Relaxed structures from a DFT study of interstitial H in amorphous InGaZnO4

They can include metastable forms and reference structures, such as a clean host or a free molecule. Learned potentials proposed many of the starting structures, and made any amorphous part.

A periodic cell (Ga24HIn24O96Zn24, charge -1), relaxed in r2SCAN:
169
Lattice="12.747 0 0 0 12.747 0 0 0 12.747" pbc="T T T"
O 2.649 4.323 0.026
In 8.725 1.788 0.094
O 6.826 2.925 0.087
O 9.975 3.44 0.2
O 3.811 6.983 0.232
In 7.033 10.177 0.158
O 6.791 5.734 0.312
O 8.232 12.249 0.282
O 10.402 6.918 0.354
Zn 5.105 2.027 0.463
O 5.989 8.357 0.568
Ga 9.992 11.475 0.589
In 3.332 11.616 0.624
O 11.24 0.111 0.712
O 9.02 9.584 0.715
In 0.2 3.168 0.789
O 1.001 6.676 1.141
O 1.502 12.579 1.155
Zn 3.93 8.698 1.28
O 3.953 0.809 1.424
O 12.49 10.268 1.478
Zn 6.973 7.123 1.683
Zn 3.374 4.01 1.803
Zn 6.731 4.262 1.784
Zn 10.141 3.993 2.009
O 5.097 3.245 2.145
O 8.3 1.716 2.154
O 1.785 2.923 2.195
Ga 10.334 6.945 2.174
Zn 12.425 12.19 2.179
Ga 2.208 1.097 2.368
O 11.603 2.721 2.356
O 7.035 10.356 2.37
O 3.93 10.45 2.365
O 9.688 11.442 2.54
In 7.844 12.482 2.461
O 11.27 5.479 2.658
O 8.532 7.281 2.751
O 8.359 4.442 2.884
In 8.943 9.418 2.888
O 3.442 7.799 2.971
O 10.904 8.458 3.035
In 1.518 6.835 3.132
Ga 12.37 9.532 3.144
Zn 5.108 1.579 3.235
O 6.172 6.06 3.195
Ga 5.491 10.703 3.325
O 0.568 0.851 3.428
O 3.002 5.169 3.413
O 5.986 12.507 3.502
Ga 4.447 6.412 3.685
O 3.272 1.468 3.941
O 1.118 8.806 3.953
Zn 2.955 9.673 3.999
O 12.006 11.116 4.001
Ga 11.938 2.146 4.076
In 8.439 2.6 4.072
Ga 8.009 5.916 4.19
O 8.44 0.312 4.575
In 2.314 3.333 4.595
In 11.43 5.218 4.721
O 5.107 9.598 4.722
In 10.109 11.743 4.685
O 6.5 2.098 4.781
O 10.279 3.307 4.796
O 2.366 11.531 4.772
O 0.5 6.302 4.887
O 8.983 9.869 4.906
Zn 0.43 12.364 4.91
O 0.251 3.463 5.008
O 9.698 6.383 5.004
O 11.313 0.78 5.186
Ga 6.739 0.27 5.379
O 4.464 6.945 5.43
Ga 3.247 0.306 5.481
O 7.614 4.561 5.519
Zn 5.89 3.628 5.806
O 3.998 3.74 5.768
O 7.349 7.237 5.817
Ga 5.743 8.258 5.833
O 4.99 0.018 5.888
In 9.512 8.19 6.099
In 0.546 7.893 6.194
O 11.561 8.978 6.182
O 2.203 1.683 6.324
Zn 9.625 3.825 6.65
Zn 3.746 5.604 6.566
Zn 1.976 10.836 6.598
O 2.22 9.01 6.707
O 10.195 11.668 6.818
O 11.446 4.871 6.895
O 0.334 12.013 6.866
Ga 0.238 3.791 7.025
O 1.937 4.574 7.041
Ga 7.314 5.722 7.093
O 7.133 12.202 7.094
Zn 11.804 10.549 7.23
In 10.926 0.85 7.349
O 5.623 4.982 7.379
O 2.966 12.268 7.405
O 9.316 2.107 7.559
O 12.628 2.057 7.608
O 5.525 8.823 7.555
Ga 8.591 11.281 7.682
Ga 1.384 0.641 7.76
In 3.276 2.95 7.767
O 8.425 9.431 7.787
In 5.087 12.349 7.94
O 10.16 7.209 8.002
O 8.646 4.773 8.059
O 3.428 6.81 8.224
O 4.845 1.722 8.287
O 0.311 7.145 8.312
In 3.596 8.92 8.305
Ga 11.582 5.924 8.517
O 7.028 6.797 8.795
Zn 9.982 8.962 8.942
O 0.159 4.416 8.992
H 1.282 11.926 9.007
In 1.812 5.696 9.079
O 11.645 9.957 9.111
O 1.909 1.758 9.212
In 5.098 5.924 9.198
O 4.571 10.674 9.178
In 6.836 8.887 9.283
O 11.709 0.345 9.369
In 8.757 2.839 9.442
O 3.459 4.34 9.387
O 9.286 11.594 9.356
In 8.918 6.288 9.611
In 12.585 2.365 9.842
Zn 0.237 8.527 9.782
O 2.095 9.365 9.8
O 6.041 0.096 10.017
Ga 5.57 1.886 9.969
O 6.722 3.267 9.959
Ga 11.106 11.521 10.105
O 10.716 3.116 10.164
Ga 1.846 11.184 10.236
O 10.917 5.97 10.28
O 8.847 8.27 10.426
O 5.045 7.869 10.523
Zn 7.983 12.242 10.625
O 6.898 10.416 10.752
Ga 5.123 11.395 10.8
O 8.595 1.291 10.873
O 1.95 6.709 10.942
Zn 2.555 1.278 11.012
O 8.646 4.73 10.98
O 5.329 5.221 11.149
Zn 3.734 4.004 11.247
Zn 3.136 8.354 11.242
O 3.17 12.138 11.158
O 0.358 11.252 11.327
O 4.309 2.133 11.364
Ga 10.59 4.426 11.466
Ga 6.96 4.319 11.61
O 12.32 8.345 11.612
O 10.441 10.783 11.658
O 0.742 1.87 11.805
In 10.207 8.675 11.973
Ga 5.473 6.875 12.161
O 12.336 4.65 12.252
Zn 0.101 0.09 12.383
Zn 12.26 6.573 12.513
Zn 0.619 9.717 12.643
O 5.266 11.286 12.622
Ga 2.229 6.098 12.657
O 2.633 9.604 12.707

A periodic cell (Ga24HIn24O96Zn24, charge -1), relaxed in HSE06:
169
Lattice="12.747 0 0 0 12.747 0 0 0 12.747" pbc="T T T"
O 2.724 4.351 0.021
In 8.699 1.803 0.097
O 6.818 2.934 0.085
O 9.969 3.43 0.197
O 3.803 7.025 0.17
In 7.027 10.176 0.153
O 6.768 5.731 0.313
O 8.224 12.255 0.29
O 10.407 6.949 0.373
Zn 5.084 2.035 0.465
O 6.001 8.355 0.562
Ga 9.979 11.49 0.578
In 3.343 11.617 0.625
O 11.254 0.089 0.715
O 9.016 9.602 0.704
In 0.146 3.129 0.776
O 1.522 12.58 1.149
O 1.021 6.653 1.158
Zn 3.934 8.7 1.275
O 3.965 0.792 1.45
O 12.531 10.258 1.502
Zn 6.969 7.111 1.686
Zn 3.341 3.995 1.827
Zn 6.71 4.261 1.786
Zn 10.13 4 2.006
O 8.29 1.704 2.149
O 1.75 2.902 2.116
O 5.081 3.236 2.14
Ga 10.324 6.955 2.189
Zn 12.439 12.174 2.174
Ga 2.2 1.108 2.361
O 11.581 2.714 2.359
O 3.949 10.447 2.368
O 7.04 10.359 2.365
O 9.682 11.443 2.537
In 7.847 12.476 2.463
O 11.241 5.483 2.672
O 8.526 7.294 2.754
O 8.341 4.435 2.892
In 8.947 9.427 2.877
O 3.443 7.768 2.952
O 10.9 8.471 3.028
In 1.523 6.831 3.143
Zn 5.094 1.571 3.24
O 6.166 6.059 3.207
Ga 12.372 9.529 3.158
Ga 5.505 10.694 3.332
O 0.563 0.846 3.419
O 2.992 5.15 3.451
O 5.998 12.497 3.515
Ga 4.442 6.402 3.698
O 3.248 1.509 3.945
O 1.13 8.802 3.947
Zn 2.944 9.692 3.968
O 11.998 11.108 4.013
Ga 11.947 2.143 4.069
In 8.448 2.588 4.054
Ga 8.007 5.912 4.194
O 8.444 0.308 4.567
In 2.325 3.352 4.673
In 11.42 5.215 4.724
O 5.122 9.595 4.727
In 10.107 11.743 4.679
O 6.524 2.105 4.776
O 10.264 3.309 4.797
O 2.374 11.55 4.768
O 0.474 6.326 4.881
O 9.004 9.863 4.894
Zn 0.423 12.364 4.904
O 0.253 3.461 4.999
O 9.696 6.391 4.997
O 11.309 0.784 5.179
Ga 6.741 0.277 5.371
O 4.463 6.948 5.435
Ga 3.245 0.327 5.479
O 7.618 4.579 5.537
Zn 5.914 3.626 5.824
O 4.024 3.733 5.816
O 7.351 7.247 5.828
Ga 5.743 8.257 5.843
O 4.988 0.072 5.891
In 9.522 8.191 6.084
In 0.544 7.889 6.213
O 11.567 8.969 6.197
O 2.205 1.699 6.332
Zn 3.774 5.604 6.59
Zn 1.988 10.849 6.588
Zn 9.607 3.826 6.652
O 2.19 9.021 6.747
O 10.186 11.68 6.81
O 11.447 4.864 6.888
O 0.34 12.014 6.86
Ga 0.232 3.786 7.029
O 1.934 4.551 7.019
Ga 7.328 5.739 7.104
O 7.121 12.193 7.078
Zn 11.795 10.559 7.228
In 10.922 0.855 7.334
O 5.638 5.013 7.4
O 2.969 12.289 7.389
O 9.327 2.11 7.577
O 12.622 2.051 7.6
O 5.515 8.805 7.571
Ga 1.381 0.64 7.75
Ga 8.584 11.284 7.67
In 3.272 2.947 7.79
O 8.425 9.438 7.784
In 5.079 12.367 7.931
O 10.156 7.198 7.987
O 8.645 4.777 8.071
O 3.416 6.812 8.236
O 4.831 1.72 8.313
O 0.308 7.133 8.314
In 3.591 8.919 8.311
Ga 11.58 5.917 8.505
O 7.05 6.811 8.807
Zn 9.984 8.943 8.926
O 0.168 4.405 8.979
H 1.309 11.879 8.98
In 1.806 5.691 9.084
O 11.634 9.956 9.106
O 1.895 1.747 9.206
In 5.105 5.965 9.193
O 4.553 10.7 9.157
O 11.702 0.333 9.347
In 6.852 8.884 9.276
O 9.267 11.607 9.343
O 3.454 4.353 9.375
In 8.771 2.829 9.455
In 8.928 6.284 9.616
In 12.576 2.345 9.827
Zn 0.24 8.529 9.792
O 2.11 9.353 9.813
O 6.045 0.09 10.018
Ga 5.578 1.877 9.981
O 6.746 3.239 9.972
Ga 11.076 11.519 10.081
O 10.723 3.104 10.17
Ga 1.861 11.175 10.242
O 10.916 5.945 10.261
O 8.878 8.261 10.428
O 5.059 7.871 10.509
Zn 7.975 12.251 10.621
O 6.889 10.398 10.745
Ga 5.122 11.387 10.786
O 8.606 1.293 10.889
O 1.923 6.69 10.944
Zn 2.551 1.276 11.005
O 8.651 4.737 10.987
O 5.363 5.237 11.116
Zn 3.772 4.019 11.229
O 3.174 12.14 11.159
Zn 3.128 8.339 11.255
O 0.378 11.243 11.323
O 4.309 2.136 11.36
Ga 10.594 4.416 11.462
Ga 6.968 4.321 11.605
O 12.313 8.347 11.62
O 10.442 10.794 11.651
O 0.717 1.864 11.787
In 10.212 8.688 11.979
Ga 5.482 6.885 12.147
O 12.318 4.646 12.278
Zn 0.11 0.072 12.38
Zn 12.259 6.576 12.547
Zn 0.626 9.724 12.645
O 5.263 11.272 12.605
Ga 2.237 6.092 12.655
O 2.642 9.621 12.714

A periodic cell (Ga24HIn24O96Zn24, charge -1), relaxed in r2SCAN:
169
Lattice="12.747 0 0 0 12.747 0 0 0 12.747" pbc="T T T"
O 2.637 4.359 0.013
In 8.637 1.806 0.115
O 6.781 2.972 0.088
O 9.969 3.393 0.185
O 3.822 7.026 0.247
In 7.059 10.199 0.174
O 6.787 5.769 0.281
O 10.411 6.955 0.279
O 8.254 12.292 0.289
Zn 5.076 2.058 0.497
O 6.001 8.399 0.572
Ga 10.003 11.51 0.565
O 11.301 0.082 0.696
O 9.068 9.651 0.685
In 3.355 11.625 0.677
In 0.102 3.184 0.809
O 0.999 6.72 1.102
O 1.525 12.613 1.128
Zn 3.902 8.72 1.329
O 12.579 10.268 1.442
O 3.961 0.828 1.517
Zn 7.001 7.157 1.646
Zn 3.361 4.038 1.762
Zn 6.688 4.307 1.782
Zn 10.052 3.926 2.002
Ga 10.352 6.936 2.102
O 8.167 1.729 2.19
O 1.747 2.969 2.201
O 5.069 3.268 2.166
Zn 12.455 12.168 2.169
Ga 2.176 1.143 2.363
O 11.55 2.672 2.373
O 7.047 10.387 2.391
O 3.89 10.458 2.439
O 11.187 5.407 2.533
O 9.673 11.478 2.538
In 7.807 12.484 2.509
O 8.56 7.299 2.699
O 8.321 4.406 2.874
O 10.942 8.459 2.941
In 8.993 9.421 2.861
O 3.493 7.809 3.031
O 6.214 6.059 3.131
In 1.551 6.87 3.092
Ga 12.417 9.519 3.112
Zn 5.08 1.598 3.248
Ga 5.48 10.664 3.345
O 0.583 0.817 3.44
O 3.045 5.2 3.371
O 5.915 12.477 3.616
Ga 4.51 6.425 3.7
O 1.168 8.83 3.936
O 3.219 1.558 3.985
O 12.001 11.099 3.967
Ga 11.926 2.102 4.077
In 8.339 2.611 4.139
Ga 8 5.897 4.148
Zn 2.996 9.643 4.251
In 2.276 3.489 4.509
O 8.369 0.305 4.611
In 11.364 5.154 4.612
O 0.294 6.305 4.617
In 10.088 11.749 4.658
O 10.238 3.273 4.806
O 5.145 9.566 4.757
O 6.379 2.065 4.862
O 9.683 6.34 4.926
O 9.042 9.821 4.89
Zn 0.415 12.323 4.932
O 0.251 3.4 5.014
O 2.357 11.542 5.001
O 11.276 0.759 5.169
Ga 6.636 0.237 5.421
Ga 3.211 0.372 5.412
O 7.564 4.537 5.462
O 4.761 6.805 5.454
Zn 5.79 3.664 5.833
O 3.882 3.754 5.809
H 2.26 6.759 5.856
O 7.457 7.248 5.86
Ga 5.849 8.25 5.869
In 9.606 8.127 6.039
In 0.733 7.792 6.099
O 11.681 8.84 6.128
O 4.843 12.659 6.059
Zn 3.495 5.739 6.471
O 2.216 1.345 6.618
O 2.344 9.179 6.614
Zn 9.668 3.809 6.672
O 10.171 11.627 6.777
O 11.425 4.914 6.86
Zn 1.877 10.956 6.862
O 0.183 12.011 6.863
Ga 0.163 3.801 7.014
O 1.863 4.481 7.094
Ga 7.321 5.694 7.065
Zn 11.767 10.444 7.115
O 7.124 12.235 7.127
In 10.88 0.813 7.333
O 5.672 4.902 7.387
O 9.293 2.091 7.566
O 12.519 2.111 7.618
O 5.569 8.869 7.565
Ga 8.602 11.315 7.717
In 3.177 2.892 7.793
O 8.399 9.494 7.863
Ga 1.054 0.629 8.01
O 8.656 4.766 8.044
O 10.144 7.224 7.976
In 5.184 12.358 8.075
In 3.629 8.914 8.249
O 3.461 6.808 8.252
O 0.338 7.157 8.308
O 4.739 1.664 8.385
Ga 11.584 5.971 8.5
O 2.252 11.966 8.491
O 7.015 6.79 8.79
Zn 9.979 8.964 8.918
O 0.106 4.483 9.018
O 11.652 9.943 9.048
In 1.808 5.704 9.079
In 5.11 5.852 9.147
O 4.616 10.7 9.234
O 11.977 0.309 9.269
O 1.789 1.854 9.331
In 6.833 8.89 9.326
O 9.405 11.793 9.314
In 8.71 2.86 9.432
O 3.442 4.324 9.374
In 8.901 6.302 9.595
Zn 0.275 8.551 9.731
O 2.151 9.36 9.761
In 12.571 2.518 9.925
Ga 5.535 1.917 10.026
O 6.672 3.307 9.952
Ga 11.245 11.521 10.046
O 6.079 0.143 10.079
O 10.664 3.123 10.172
Ga 2.065 11.196 10.154
O 10.886 5.997 10.265
O 8.847 8.291 10.42
O 5.087 7.935 10.538
Zn 8.068 12.259 10.644
O 6.954 10.477 10.779
O 8.544 1.344 10.884
O 1.978 6.732 10.931
Ga 5.174 11.443 10.871
O 8.619 4.746 10.976
Zn 2.518 1.316 11.065
O 5.294 5.265 11.14
O 0.475 11.319 11.122
Zn 3.71 4.036 11.235
Zn 3.177 8.375 11.221
O 3.235 12.194 11.219
O 4.282 2.163 11.418
Ga 10.536 4.452 11.467
Ga 6.925 4.362 11.604
O 12.355 8.39 11.565
O 10.512 10.837 11.611
O 0.696 1.901 11.874
In 10.243 8.723 11.93
Ga 5.475 6.925 12.147
O 12.298 4.654 12.221
Zn 0.143 0.061 12.344
Zn 12.271 6.592 12.449
Ga 2.245 6.14 12.647
Zn 0.667 9.752 12.57
O 2.672 9.64 12.686
O 5.307 11.337 12.692

A periodic cell (Ga24HIn24O96Zn24, charge -1), relaxed in HSE06:
169
Lattice="12.747 0 0 0 12.747 0 0 0 12.747" pbc="T T T"
O 2.762 4.401 0.017
In 8.616 1.816 0.114
O 6.773 2.977 0.088
O 9.981 3.371 0.175
O 3.814 7.099 0.159
In 7.052 10.2 0.174
O 6.762 5.763 0.291
O 10.426 6.982 0.298
O 8.251 12.294 0.287
Zn 5.036 2.08 0.503
O 6.027 8.396 0.57
Ga 9.992 11.516 0.554
O 11.313 0.052 0.698
O 9.064 9.664 0.679
In 3.358 11.634 0.682
In -0.001 3.122 0.778
O 1.027 6.69 1.114
O 1.533 12.609 1.117
Zn 3.89 8.729 1.321
O 3.949 0.823 1.549
O 12.615 10.239 1.468
Zn 6.993 7.141 1.661
Zn 3.278 3.998 1.829
Zn 6.652 4.305 1.791
Zn 10.021 3.926 1.995
O 1.663 2.931 2.061
Ga 10.345 6.937 2.117
O 8.164 1.708 2.176
O 5.037 3.266 2.159
Zn 12.471 12.132 2.159
Ga 2.148 1.169 2.354
O 11.487 2.638 2.368
O 3.898 10.449 2.443
O 7.049 10.396 2.391
O 11.156 5.397 2.538
O 9.667 11.471 2.537
In 7.809 12.474 2.506
O 8.556 7.306 2.704
In 8.999 9.424 2.849
O 8.291 4.387 2.888
O 10.941 8.456 2.947
O 3.489 7.741 2.977
In 1.552 6.84 3.101
Ga 12.426 9.499 3.132
O 6.207 6.045 3.152
Zn 5.047 1.62 3.267
Ga 5.484 10.675 3.344
O 0.57 0.797 3.425
O 3.021 5.15 3.463
O 5.915 12.485 3.613
Ga 4.497 6.398 3.709
O 1.191 8.809 3.934
O 3.17 1.64 4.004
Ga 11.931 2.076 4.049
O 11.998 11.077 3.976
In 8.36 2.573 4.108
Ga 8.001 5.881 4.156
Zn 2.995 9.664 4.239
O 8.37 0.281 4.594
In 11.37 5.123 4.602
O 0.281 6.305 4.608
In 2.276 3.549 4.749
In 10.091 11.737 4.65
O 10.204 3.27 4.808
O 5.15 9.582 4.755
O 6.42 2.075 4.856
O 9.693 6.324 4.906
O 9.079 9.8 4.878
Zn 0.413 12.313 4.92
O 0.208 3.387 4.981
O 2.375 11.572 4.991
O 11.259 0.753 5.152
Ga 6.638 0.248 5.406
Ga 3.21 0.41 5.401
O 4.737 6.857 5.437
O 7.591 4.567 5.515
O 3.982 3.718 5.91
Zn 5.87 3.662 5.89
O 7.468 7.274 5.857
Ga 5.858 8.268 5.866
H 2.25 6.693 5.959
In 9.663 8.105 5.991
In 0.764 7.773 6.097
O 11.718 8.822 6.129
O 4.843 12.71 6.06
O 2.212 1.339 6.631
Zn 3.653 5.714 6.552
O 2.343 9.192 6.617
Zn 9.607 3.829 6.655
Zn 1.894 10.979 6.844
O 10.161 11.635 6.771
O 0.183 11.998 6.843
O 1.85 4.358 6.939
O 11.404 4.906 6.854
Ga 0.123 3.782 7.021
Ga 7.341 5.757 7.091
Zn 11.76 10.44 7.106
O 7.123 12.252 7.113
In 10.862 0.819 7.305
O 5.668 5.019 7.402
O 9.294 2.1 7.576
O 12.498 2.09 7.61
O 5.558 8.841 7.574
Ga 8.598 11.338 7.72
In 3.165 2.865 7.835
O 10.136 7.232 7.945
O 8.37 9.534 7.893
Ga 1.029 0.608 8.008
O 8.644 4.783 8.071
In 5.205 12.385 8.067
In 3.624 8.935 8.236
O 3.447 6.828 8.282
O 0.335 7.149 8.315
O 4.743 1.665 8.418
Ga 11.578 5.976 8.466
O 2.223 11.956 8.497
O 7.055 6.831 8.81
Zn 9.96 8.96 8.898
O 0.146 4.469 8.964
O 11.637 9.94 9.038
In 1.802 5.728 9.091
O 11.973 0.295 9.244
In 5.128 5.947 9.17
O 4.624 10.732 9.207
O 1.776 1.845 9.32
O 3.417 4.353 9.345
In 6.842 8.911 9.323
O 9.4 11.82 9.31
In 8.726 2.856 9.437
In 8.919 6.309 9.609
Zn 0.269 8.559 9.737
O 2.169 9.357 9.762
In 12.566 2.501 9.899
Ga 5.558 1.909 10.048
O 6.702 3.289 9.967
Ga 11.23 11.518 10.028
O 6.094 0.14 10.088
O 10.676 3.127 10.157
O 10.897 5.971 10.223
Ga 2.067 11.191 10.158
O 8.886 8.287 10.429
O 5.114 7.936 10.521
Zn 8.072 12.267 10.654
O 6.946 10.469 10.787
O 8.559 1.355 10.894
O 1.944 6.72 10.939
Ga 5.172 11.445 10.862
O 8.633 4.766 10.998
Zn 2.512 1.316 11.057
O 5.334 5.282 11.11
O 0.478 11.307 11.113
Zn 3.75 4.054 11.201
Zn 3.17 8.367 11.228
O 3.237 12.196 11.212
O 4.28 2.17 11.409
Ga 10.543 4.445 11.455
Ga 6.939 4.363 11.607
O 12.352 8.392 11.572
O 10.51 10.843 11.603
O 0.655 1.888 11.836
In 10.253 8.735 11.939
Ga 5.494 6.939 12.14
O 12.281 4.649 12.231
Zn 0.148 0.043 12.338
Zn 12.281 6.592 12.483
Ga 2.268 6.133 12.647
Zn 0.672 9.757 12.572
O 2.675 9.67 12.683
O 5.297 11.325 12.683

A periodic cell (Ga24HIn24O96Zn24, charge -1), relaxed in r2SCAN:
169
Lattice="12.747 0 0 0 12.747 0 0 0 12.747" pbc="T T T"
In 8.754 1.86 0.146
O 6.814 2.931 0.098
O 2.56 4.312 0.068
In 7.04 10.114 0.14
O 8.244 12.267 0.207
O 9.892 3.583 0.265
O 6.839 5.718 0.322
O 10.541 6.959 0.254
O 3.879 6.876 0.423
Zn 5.099 2.041 0.487
Ga 9.998 11.495 0.522
O 11.276 0.105 0.635
O 5.993 8.337 0.628
O 9.041 9.576 0.638
In 3.362 11.59 0.669
In 0.304 3.257 0.765
O 0.982 6.711 1.147
O 1.527 12.589 1.129
O 12.498 10.289 1.28
Zn 3.876 8.675 1.372
O 3.969 0.817 1.485
Zn 7.004 7.103 1.705
Zn 3.392 4.053 1.816
Zn 6.758 4.243 1.783
Zn 10.178 4.022 2.09
Ga 10.424 6.959 2.072
Zn 12.428 12.232 2.121
O 8.249 1.678 2.169
O 5.096 3.268 2.164
O 11.664 2.75 2.278
O 1.809 2.957 2.251
O 7.017 10.374 2.338
Ga 2.195 1.121 2.354
In 7.78 12.448 2.441
O 3.851 10.442 2.46
O 9.644 11.44 2.459
O 11.322 5.512 2.679
O 8.612 7.222 2.693
In 8.945 9.382 2.802
O 8.355 4.368 2.92
O 10.923 8.504 2.908
Ga 12.396 9.577 2.971
O 3.444 7.803 3.086
Zn 5.08 1.591 3.231
O 6.21 6.057 3.216
In 1.482 6.895 3.171
Ga 5.461 10.641 3.312
O 0.601 0.841 3.443
O 3.006 5.193 3.44
O 5.895 12.462 3.568
Ga 4.478 6.412 3.718
O 11.981 11.155 3.846
O 1.082 8.876 3.858
O 3.235 1.511 3.971
Ga 11.972 2.17 3.987
In 8.444 2.506 4.115
Ga 8.043 5.847 4.173
Zn 2.991 9.527 4.339
O 8.349 0.255 4.563
In 2.307 3.436 4.58
In 10.05 11.662 4.597
O 5.186 9.56 4.742
O 6.435 2.05 4.806
O 10.29 3.345 4.754
In 11.47 5.301 4.756
O 8.863 9.848 4.813
O 11.156 0.802 4.943
Zn 0.352 12.316 4.923
O 0.26 3.429 5.038
O 9.677 6.345 5.026
O 0.503 6.419 4.973
O 2.22 11.531 5.115
Ga 6.593 0.212 5.353
Ga 3.148 0.335 5.398
O 7.602 4.529 5.541
O 4.581 6.872 5.478
Zn 5.88 3.603 5.834
O 3.979 3.677 5.811
O 7.392 7.225 5.868
Ga 5.81 8.24 5.859
O 11.384 9.034 6.008
O 4.788 12.682 6.018
In 9.453 8.198 6.055
In 0.497 8.125 6.27
O 2.512 9.011 6.299
O 2.223 1.482 6.53
Zn 9.609 3.887 6.601
Zn 3.779 5.563 6.599
O 10.064 11.715 6.742
O 11.432 4.89 6.915
Zn 1.704 10.801 6.898
O 12.739 12.295 6.878
In 10.892 0.907 7.029
O 1.926 4.494 7.043
O 7.016 12.229 7.048
Ga 0.201 3.809 7.072
Ga 7.305 5.702 7.111
Zn 11.55 10.49 7.343
O 5.632 4.925 7.423
O 9.337 2.149 7.516
O 5.573 8.853 7.57
Ga 8.477 11.331 7.633
O 12.481 2.113 7.726
In 3.222 2.912 7.817
O 8.389 9.492 7.806
Ga 1.145 0.69 7.862
O 0.454 9.704 7.914
O 10.187 7.275 8.015
In 5.11 12.364 8.04
O 8.67 4.794 8.065
In 3.601 8.89 8.104
O 3.47 6.781 8.222
O 0.368 7.066 8.278
O 4.755 1.671 8.388
O 2.327 11.999 8.355
Ga 11.595 5.973 8.52
O 7.02 6.786 8.798
Zn 10.057 9.04 8.89
O 0.171 4.461 9.025
In 1.838 5.719 9.101
In 5.12 5.887 9.25
O 4.578 10.727 9.211
O 1.788 1.796 9.309
In 6.858 8.879 9.315
O 9.036 11.984 9.255
In 8.768 2.873 9.416
O 3.444 4.325 9.412
In 8.931 6.329 9.599
Zn 0.391 8.673 9.566
O 11.842 0.076 9.653
O 2.358 9.313 9.766
Ga 10.674 11.29 9.802
O 6.705 3.303 9.934
Ga 5.554 1.927 10.033
In 12.615 2.558 9.977
Ga 2.27 11.174 10.027
H 12.612 12.318 10.021
O 6.077 0.154 10.096
O 10.7 3.12 10.236
O 10.922 5.992 10.285
O 8.86 8.308 10.385
O 5.124 7.812 10.602
O 6.895 10.42 10.767
Zn 7.937 12.384 10.787
O 8.591 1.433 10.93
Ga 5.184 11.435 10.867
O 8.631 4.763 10.954
O 2.056 6.69 10.995
Zn 2.548 1.27 11.06
O 0.731 11.329 11.075
O 5.295 5.184 11.212
Zn 3.258 8.344 11.224
O 3.334 12.196 11.19
Zn 3.672 4.024 11.289
O 4.287 2.17 11.413
O 12.412 8.427 11.373
Ga 10.545 4.479 11.504
Ga 6.964 4.316 11.611
O 10.496 10.809 11.583
O 0.757 1.873 11.865
In 10.283 8.709 11.886
O 12.35 4.658 12.181
Ga 5.488 6.838 12.236
Zn 0.125 0.006 12.293
Zn 12.367 6.621 12.28
Zn 0.715 9.78 12.458
Ga 2.268 6.131 12.735
O 2.717 9.566 12.703
O 5.319 11.302 12.7
